Relaxed structures: Fm-3m Ag(111) on P-3m1 Ti2O(0001)

1 cell of Ag(111) on 1 of Ti2O(0001), with [1-10] along [11-20]; the film is strained by +2.1% and +2.1% in the plane and −1.5% along its normal. The learned potential PET-MAD placed the film on the substrate, for up to three pairs of terminations. DFT then relaxed up to 6 Å on each side of the interface, with the rest of the substrate held and the rest of the film rigid, and the same atoms of each slab alone.

The interface (5 Ag, 3 O and 6 Ti atoms), relaxed in r2SCAN+rVV10:
14
Lattice="2.9481 0 0 -1.4741 2.5532 0 0 0 38.4" pbc="T T F"
O -0.001 0.003 7.003
Ti -0.001 1.705 7.889
Ti 1.474 0.85 10.238
O 0 0 11.5
Ti 0 1.702 12.797
Ti 1.479 0.847 15.02
O -1.471 2.55 16.312
Ti 0.003 1.698 17.624
Ti 1.48 0.846 19.823
Ag 2.93 0.007 22.133
Ag -0.031 1.714 24.47
Ag 1.431 0.868 26.764
Ag 2.906 0.012 29.083
Ag -0.042 1.718 31.402

The slab of P-3m1 Ti2O(0001) alone (3 O and 6 Ti atoms), relaxed in r2SCAN+rVV10:
9
Lattice="2.9481 0 0 -1.4741 2.5532 0 0 0 25.92" pbc="T T F"
O -0.001 0.003 6.554
Ti -0.001 1.705 7.441
Ti 1.474 0.85 9.789
O 0 0 11.052
Ti 0 1.702 12.349
Ti 1.479 0.846 14.573
O -1.471 2.548 15.865
Ti 0.003 1.698 17.178
Ti 1.464 0.853 19.366

The strained slab of Fm-3m Ag(111) alone (5 Ag atoms), relaxed in r2SCAN+rVV10:
5
Lattice="2.9481 0 0 -1.4741 2.5532 0 0 0 22.4" pbc="T T F"
Ag 2.919 0.009 6.571
Ag -0.028 1.71 8.887
Ag 1.447 0.856 11.191
Ag 2.922 0 13.51
Ag -0.026 1.706 15.829
